Relaxed structures: P-421c Pd4Se(100) on P63/mmc Ru(10-10)

3 cells of Pd4Se(100) on 8 of Ru(10-10), with [010] along [1-210]; the film is strained by +2.7% and +0.2% in the plane and −1.4% along its normal. The learned potential PET-MAD placed the film on the substrate, for up to three pairs of terminations. DFT then relaxed up to 6 Å on each side of the interface, with the rest of the substrate held and the rest of the film rigid, and the same atoms of each slab alone.

The interface (60 Pd, 80 Ru and 15 Se atoms), relaxed in r2SCAN+rVV10:
155
Lattice="5.3983 0 0 0 17.0677 0 0 0 38.4" pbc="T T F"
Ru 0.001 3.196 7.447
Ru 2.7 3.196 7.447
Ru 0.001 7.463 7.447
Ru 2.7 7.463 7.447
Ru 0.001 11.73 7.447
Ru 2.7 11.73 7.447
Ru 0.001 15.996 7.447
Ru 2.7 15.996 7.447
Ru 1.352 1.063 8.109
Ru 4.051 1.063 8.109
Ru 1.352 5.33 8.109
Ru 4.051 5.33 8.109
Ru 1.352 9.597 8.109
Ru 4.051 9.597 8.109
Ru 1.352 13.863 8.109
Ru 4.051 13.863 8.109
Ru 1.349 3.199 9.632
Ru 4.048 3.199 9.632
Ru 1.349 7.466 9.632
Ru 4.048 7.466 9.632
Ru 1.349 11.732 9.632
Ru 4.048 11.732 9.632
Ru 1.349 15.999 9.632
Ru 4.048 15.999 9.632
Ru 0 1.065 10.402
Ru 2.699 1.065 10.402
Ru 0 5.332 10.402
Ru 2.699 5.332 10.402
Ru 0 9.598 10.402
Ru 2.699 9.598 10.402
Ru 0 13.865 10.402
Ru 2.699 13.865 10.402
Ru 2.698 3.2 11.986
Ru 5.397 3.2 11.986
Ru 2.698 7.466 11.986
Ru 5.397 7.466 11.986
Ru 2.698 11.733 11.986
Ru 5.397 11.733 11.986
Ru 2.698 16 11.986
Ru 5.397 16 11.986
Ru 1.354 1.063 12.74
Ru 4.049 1.063 12.743
Ru 1.35 5.336 12.746
Ru 4.056 5.337 12.742
Ru 1.35 9.596 12.748
Ru 4.044 9.598 12.745
Ru 1.343 13.866 12.744
Ru 4.046 13.865 12.748
Ru 1.366 3.2 14.324
Ru 4.065 3.198 14.316
Ru 1.356 7.465 14.344
Ru 4.053 7.468 14.338
Ru 1.336 11.73 14.327
Ru 4.032 11.729 14.327
Ru 1.346 15.996 14.343
Ru 4.047 15.994 14.347
Ru 0.014 1.065 15.066
Ru 2.704 1.054 15.092
Ru 0.012 5.333 15.111
Ru 2.72 5.327 15.079
Ru 2.692 9.601 15.123
Ru 5.392 9.606 15.085
Ru 2.681 13.859 15.077
Ru 5.386 13.864 15.102
Ru 0.033 3.17 16.604
Ru 2.736 3.213 16.593
Ru 2.715 7.449 16.627
Ru 5.395 7.472 16.613
Ru 5.371 11.71 16.628
Ru 2.676 11.76 16.623
Ru 0.012 16.022 16.647
Ru 2.678 15.974 16.637
Ru 4.068 1.036 17.334
Ru 1.373 5.331 17.35
Ru 1.355 1.103 17.37
Ru 4.09 5.283 17.39
Ru 1.342 9.601 17.37
Ru 4.033 9.627 17.379
Ru 1.306 13.831 17.38
Ru 4.032 13.88 17.353
Pd 1.682 3.261 19.021
Pd 4.464 2.86 19.121
Pd 1.184 11.714 19.067
Pd 3.823 11.935 19.079
Pd 2.737 6.768 19.204
Pd 5.386 8.09 19.189
Pd 2.589 15.112 19.261
Pd 0.078 16.938 19.334
Pd 2.743 0.74 19.585
Pd 0.164 5.52 19.712
Pd 2.673 9.373 19.692
Pd 5.304 14.208 19.67
Se 3.311 4.64 20.343
Se 4.973 10.164 20.387
Se 3.979 16.006 21.086
Pd 0.83 1.952 21.184
Pd 2.008 13.249 21.178
Pd 1.454 7.627 21.395
Pd 1.564 16.05 21.759
Pd 1.445 4.604 21.932
Pd 1.512 10.356 21.926
Pd 3.926 6.421 21.99
Pd 3.596 1.117 22.15
Pd 4.002 11.716 22.061
Pd 4.268 3.657 22.33
Pd 4.206 9.005 22.365
Pd 4.833 14.299 22.487
Se 0.746 12.331 23.225
Se 0.604 0.802 23.26
Se 0.616 6.514 23.304
Pd 2.257 14.199 23.792
Pd 2.028 2.735 23.862
Pd 2.041 8.467 23.947
Pd 2.641 5.636 24.405
Pd 2.641 11.325 24.405
Pd 2.641 17.015 24.405
Pd 5.339 4.569 24.595
Pd 5.339 10.258 24.595
Pd 5.339 15.947 24.595
Pd 4.793 1.729 25.131
Pd 4.793 7.418 25.131
Pd 4.793 13.107 25.131
Se 3.342 3.681 25.795
Se 3.342 9.371 25.795
Se 3.342 15.06 25.795
Pd 1.887 1.723 26.494
Pd 1.887 7.413 26.494
Pd 1.887 13.102 26.494
Pd 1.363 4.531 27.006
Pd 1.363 10.22 27.006
Pd 1.363 15.909 27.006
Pd 4.087 5.639 27.145
Pd 4.087 11.329 27.145
Pd 4.087 17.018 27.145
Pd 4.538 2.773 27.679
Pd 4.538 8.462 27.679
Pd 4.538 14.152 27.679
Se 0.682 0.795 28.423
Se 0.682 6.484 28.423
Se 0.682 12.174 28.423
Pd 2.005 2.725 29.214
Pd 2.005 8.414 29.214
Pd 2.005 14.103 29.214
Pd 2.642 5.517 29.547
Pd 2.642 11.207 29.547
Pd 2.642 16.896 29.547
Pd 5.297 4.537 29.733
Pd 5.297 10.227 29.733
Pd 5.297 15.916 29.733
Pd 4.597 1.708 30.153
Pd 4.597 7.397 30.153
Pd 4.597 13.087 30.153
Se 3.396 3.671 30.976
Se 3.396 9.36 30.976
Se 3.396 15.049 30.976

The strained slab of P-421c Pd4Se(100) alone (60 Pd and 15 Se atoms), relaxed in r2SCAN+rVV10:
75
Lattice="5.3983 0 0 0 17.0677 0 0 0 25.6" pbc="T T F"
Pd 1.629 13.669 6.602
Pd 1.597 2.859 6.837
Pd 1.8 9.159 7.286
Pd 5.027 7.394 7.371
Se 4.17 9.562 7.466
Pd 4.329 2.237 7.593
Pd 2.361 6.494 7.55
Pd 2.27 0.431 7.671
Pd 0.303 11.441 7.668
Pd 3.011 11.661 7.694
Pd 0.054 4.873 7.76
Pd 4.638 13.904 7.822
Se 3.134 4.283 7.944
Se 2.718 15.228 8.038
Pd 4.966 16.745 7.974
Pd 1.057 2.135 9.313
Pd 1.498 13.363 9.294
Pd 1.204 7.877 9.479
Pd 1.639 10.476 9.843
Pd 1.63 4.775 9.898
Pd 4.272 9.579 9.923
Pd 3.892 6.726 10.004
Pd 1.31 16.041 9.958
Pd 3.785 1.04 10.093
Pd 4.263 3.834 10.149
Pd 3.975 12.43 10.165
Pd 4.038 15.279 10.227
Se 0.59 0.872 11.234
Se 0.6 6.503 11.257
Se 0.686 12.196 11.257
Pd 2.171 2.743 11.802
Pd 2.233 8.449 11.837
Pd 2.115 14.121 11.867
Pd 2.676 5.604 12.365
Pd 2.676 11.294 12.365
Pd 2.676 16.983 12.365
Pd 5.374 4.537 12.555
Pd 5.374 10.226 12.555
Pd 5.374 15.915 12.555
Pd 4.828 1.697 13.091
Pd 4.828 7.386 13.091
Pd 4.828 13.076 13.091
Se 3.377 3.65 13.755
Se 3.377 9.339 13.755
Se 3.377 15.028 13.755
Pd 1.922 1.692 14.455
Pd 1.922 7.381 14.455
Pd 1.922 13.07 14.455
Pd 1.398 4.499 14.966
Pd 1.398 10.188 14.966
Pd 1.398 15.877 14.966
Pd 4.122 5.608 15.105
Pd 4.122 11.297 15.105
Pd 4.122 16.986 15.105
Pd 4.573 2.741 15.639
Pd 4.573 8.431 15.639
Pd 4.573 14.12 15.639
Se 0.717 0.763 16.383
Se 0.717 6.453 16.383
Se 0.717 12.142 16.383
Pd 2.04 2.693 17.174
Pd 2.04 8.382 17.174
Pd 2.04 14.071 17.174
Pd 2.677 5.486 17.507
Pd 2.677 11.175 17.507
Pd 2.677 16.864 17.507
Pd 5.332 4.506 17.693
Pd 5.332 10.195 17.693
Pd 5.332 15.884 17.693
Pd 4.632 1.676 18.113
Pd 4.632 7.366 18.113
Pd 4.632 13.055 18.113
Se 3.432 3.639 18.936
Se 3.432 9.328 18.936
Se 3.432 15.018 18.936

The interface (60 Pd, 80 Ru and 15 Se atoms), relaxed in r2SCAN+rVV10:
155
Lattice="5.3983 0 0 0 17.0677 0 0 0 38.4" pbc="T T F"
Ru 0.001 3.196 7.561
Ru 2.7 3.196 7.561
Ru 0.001 7.463 7.561
Ru 2.7 7.463 7.561
Ru 0.001 11.73 7.561
Ru 2.7 11.73 7.561
Ru 0.001 15.996 7.561
Ru 2.7 15.996 7.561
Ru 1.352 1.063 8.223
Ru 4.051 1.063 8.223
Ru 1.352 5.33 8.223
Ru 4.051 5.33 8.223
Ru 1.352 9.597 8.223
Ru 4.051 9.597 8.223
Ru 1.352 13.863 8.223
Ru 4.051 13.863 8.223
Ru 1.349 3.199 9.746
Ru 4.048 3.199 9.746
Ru 1.349 7.466 9.746
Ru 4.048 7.466 9.746
Ru 1.349 11.732 9.746
Ru 4.048 11.732 9.746
Ru 1.349 15.999 9.746
Ru 4.048 15.999 9.746
Ru 0 1.065 10.516
Ru 2.699 1.065 10.516
Ru 0 5.332 10.516
Ru 2.699 5.332 10.516
Ru 0 9.598 10.516
Ru 2.699 9.598 10.516
Ru 0 13.865 10.516
Ru 2.699 13.865 10.516
Ru 2.698 3.2 12.1
Ru 5.397 3.2 12.1
Ru 2.698 7.466 12.1
Ru 5.397 7.466 12.1
Ru 2.698 11.733 12.1
Ru 5.397 11.733 12.1
Ru 2.698 16 12.1
Ru 5.397 16 12.1
Ru 1.352 1.072 12.866
Ru 4.045 1.071 12.867
Ru 1.344 5.331 12.871
Ru 4.044 5.329 12.871
Ru 1.352 9.599 12.864
Ru 4.046 9.598 12.857
Ru 1.345 13.864 12.852
Ru 4.047 13.866 12.864
Ru 1.333 7.46 14.442
Ru 4.045 7.46 14.449
Ru 1.338 11.73 14.436
Ru 4.045 11.733 14.445
Ru 1.343 16.008 14.432
Ru 4.043 16.012 14.434
Ru 1.357 3.197 14.457
Ru 4.041 3.195 14.465
Ru 0.007 1.075 15.187
Ru 2.704 1.074 15.245
Ru 2.679 5.324 15.23
Ru 5.391 5.32 15.229
Ru 2.708 9.604 15.225
Ru 5.393 9.604 15.196
Ru 0.002 13.873 15.193
Ru 2.672 13.863 15.178
Ru 5.392 3.157 16.716
Ru 2.685 7.448 16.703
Ru 0.025 7.463 16.718
Ru 0.037 11.746 16.704
Ru 2.693 11.764 16.733
Ru 0.008 16.009 16.676
Ru 2.666 15.985 16.688
Ru 2.698 3.21 16.798
Ru 1.355 9.606 17.437
Ru 4.018 13.907 17.412
Ru 4.063 1.003 17.534
Ru 1.348 1.089 17.537
Ru 1.29 5.293 17.539
Ru 4.03 5.287 17.535
Ru 4.052 9.617 17.551
Ru 1.325 13.929 17.572
Se 3.514 7.375 18.944
Se 3.433 11.737 19.08
Pd 4.648 3.027 19.205
Pd 0.535 11.249 19.33
Pd 2.89 15.536 19.254
Pd 0.311 16.394 19.262
Pd 0.328 8.208 19.393
Pd 2.313 4.258 19.703
Pd 5.003 13.743 19.703
Se 3.591 0.757 19.93
Pd 5.167 5.602 19.965
Pd 2.604 9.572 20.13
Pd 1.395 1.642 20.277
Pd 2.177 13.279 20.615
Pd 2.244 6.811 20.838
Se 0.502 3.815 21.415
Se 0.437 9.671 21.471
Se 0.559 15.169 21.467
Pd 4.419 1.894 21.986
Pd 4.621 7.571 22.022
Pd 4.467 13.236 22.193
Pd 3.817 4.745 22.445
Pd 3.871 16.101 22.476
Pd 3.817 10.387 22.59
Pd 1.222 11.584 22.707
Pd 1.172 0.114 22.76
Pd 1.123 5.667 22.889
Pd 1.771 8.541 23.148
Pd 1.802 2.861 23.216
Pd 1.816 14.304 23.303
Se 3.199 0.954 23.987
Se 3.215 6.665 23.953
Se 3.182 12.328 24.033
Pd 4.643 2.931 24.616
Pd 4.643 8.62 24.616
Pd 4.643 14.309 24.616
Pd 5.191 0.088 25.156
Pd 5.191 5.777 25.156
Pd 5.191 11.467 25.156
Pd 2.491 4.71 25.346
Pd 2.491 10.399 25.346
Pd 2.491 16.088 25.346
Pd 1.945 1.87 25.883
Pd 1.945 7.559 25.883
Pd 1.945 13.249 25.883
Se 0.466 3.825 26.529
Se 0.466 9.514 26.529
Se 0.466 15.204 26.529
Pd 4.407 1.829 27.27
Pd 4.407 7.518 27.27
Pd 4.407 13.207 27.27
Pd 3.925 4.668 27.751
Pd 3.925 10.357 27.751
Pd 3.925 16.047 27.751
Pd 1.311 0.088 27.867
Pd 1.311 5.777 27.867
Pd 1.311 11.466 27.867
Pd 1.65 2.89 28.396
Pd 1.65 8.579 28.396
Pd 1.65 14.268 28.396
Se 3.278 0.967 29.343
Se 3.278 6.656 29.343
Se 3.278 12.346 29.343
Pd 4.65 2.912 29.91
Pd 4.65 8.601 29.91
Pd 4.65 14.291 29.91
Pd 5.287 5.564 30.151
Pd 5.287 11.253 30.151
Pd 5.287 16.942 30.151
Pd 2.425 4.592 30.33
Pd 2.425 10.282 30.33
Pd 2.425 15.971 30.33
Pd 1.7 1.941 30.859
Pd 1.7 7.63 30.859
Pd 1.7 13.319 30.859

The strained slab of P-421c Pd4Se(100) alone (60 Pd and 15 Se atoms), relaxed in r2SCAN+rVV10:
75
Lattice="5.3983 0 0 0 17.0677 0 0 0 25.6" pbc="T T F"
Se 3.033 1.002 6.799
Se 3.033 6.692 6.799
Se 3.033 12.381 6.799
Pd 4.222 2.986 7.576
Pd 4.222 8.675 7.577
Pd 4.223 14.364 7.576
Pd 4.962 0.181 8.04
Pd 4.962 5.871 8.04
Pd 4.962 11.56 8.04
Pd 2.327 4.874 8.262
Pd 2.327 10.563 8.262
Pd 2.327 16.252 8.262
Pd 1.734 1.947 8.624
Pd 1.734 7.637 8.624
Pd 1.734 13.326 8.623
Se 0.33 3.868 9.284
Se 0.33 9.558 9.284
Se 0.33 15.247 9.284
Pd 4.22 1.903 10.075
Pd 4.22 7.592 10.075
Pd 4.219 13.282 10.075
Pd 3.727 4.698 10.613
Pd 3.727 10.387 10.613
Pd 3.727 16.076 10.613
Pd 0.992 0.144 10.726
Pd 0.992 5.833 10.726
Pd 0.992 11.523 10.726
Pd 1.525 2.964 11.253
Pd 1.525 8.653 11.253
Pd 1.525 14.342 11.253
Se 2.99 0.993 11.959
Se 2.99 6.682 11.959
Se 2.99 12.371 11.959
Pd 4.455 2.939 12.594
Pd 4.455 8.628 12.594
Pd 4.455 14.317 12.594
Pd 5.004 0.096 13.134
Pd 5.004 5.786 13.134
Pd 5.004 11.475 13.134
Pd 2.304 4.718 13.324
Pd 2.304 10.407 13.324
Pd 2.304 16.097 13.324
Pd 1.758 1.878 13.86
Pd 1.758 7.568 13.86
Pd 1.758 13.257 13.86
Se 0.279 3.833 14.507
Se 0.279 9.522 14.507
Se 0.279 15.212 14.507
Pd 4.219 1.837 15.247
Pd 4.219 7.526 15.247
Pd 4.219 13.215 15.247
Pd 3.737 4.676 15.729
Pd 3.737 10.365 15.729
Pd 3.737 16.055 15.729
Pd 1.123 0.096 15.845
Pd 1.123 5.785 15.845
Pd 1.123 11.474 15.845
Pd 1.463 2.898 16.374
Pd 1.463 8.587 16.374
Pd 1.463 14.276 16.374
Se 3.09 0.975 17.321
Se 3.09 6.665 17.321
Se 3.09 12.354 17.321
Pd 4.462 2.92 17.888
Pd 4.462 8.61 17.888
Pd 4.462 14.299 17.888
Pd 5.1 5.572 18.129
Pd 5.1 11.261 18.129
Pd 5.1 16.95 18.129
Pd 2.237 4.601 18.307
Pd 2.237 10.29 18.307
Pd 2.237 15.979 18.307
Pd 1.512 1.949 18.836
Pd 1.512 7.638 18.836
Pd 1.512 13.327 18.836
